Relaxed structures: P-3m1 MgCl2(0001) on P63/mmc GaS(0001)

1 cell of MgCl2(0001) on 1 of GaS(0001), with [2-1-10] along [11-20]; the film is strained by −1.0% and −1.0% in the plane and +1.4% along its normal. The learned potential PET-MAD placed the film on the substrate, for up to three pairs of terminations. DFT then relaxed up to 6 Å on each side of the interface, with the rest of the substrate held and the rest of the film rigid, and the same atoms of each slab alone.

The interface (8 Cl, 6 Ga, 4 Mg and 6 S atoms), relaxed in r2SCAN+rVV10:
24
Lattice="3.5784 0 0 -1.7892 3.099 0 0 0 57.6" pbc="T T F"
S 0 2.069 6.969
Ga 1.789 1.036 8.049
Ga 1.791 1.032 10.495
S 0 2.066 11.571
S 1.789 1.033 14.722
Ga 0 2.066 15.796
Ga 0 2.066 18.233
S 1.789 1.033 19.306
S 0 2.066 22.457
Ga 1.789 1.033 23.529
Ga 1.791 1.031 25.965
S 0.002 2.064 27.038
Cl 1.82 1.031 30.188
Mg 0.031 2.064 31.569
Cl -1.757 3.097 32.955
Cl 0.066 2.072 36.07
Mg 0.066 0.006 37.452
Cl 1.855 1.039 38.833
Cl 0.066 2.072 41.996
Mg 0.066 0.006 43.378
Cl 1.855 1.039 44.759
Cl 0.059 2.065 47.863
Mg -1.731 3.098 49.241
Cl 1.85 1.032 50.631

The strained slab of P-3m1 MgCl2(0001) alone (8 Cl and 4 Mg atoms), relaxed in r2SCAN+rVV10:
12
Lattice="3.5784 0 0 -1.7892 3.099 0 0 0 33.6" pbc="T T F"
Cl 1.872 1.046 6.558
Mg 0.084 2.081 7.948
Cl 0.08 0.011 9.327
Cl 0.074 2.074 12.481
Mg 0.074 0.008 13.863
Cl 1.863 1.041 15.245
Cl 0.074 2.074 18.407
Mg 0.074 0.008 19.789
Cl 1.863 1.041 21.171
Cl 0.068 2.067 24.274
Mg 0.066 0.001 25.652
Cl 1.858 1.034 27.042
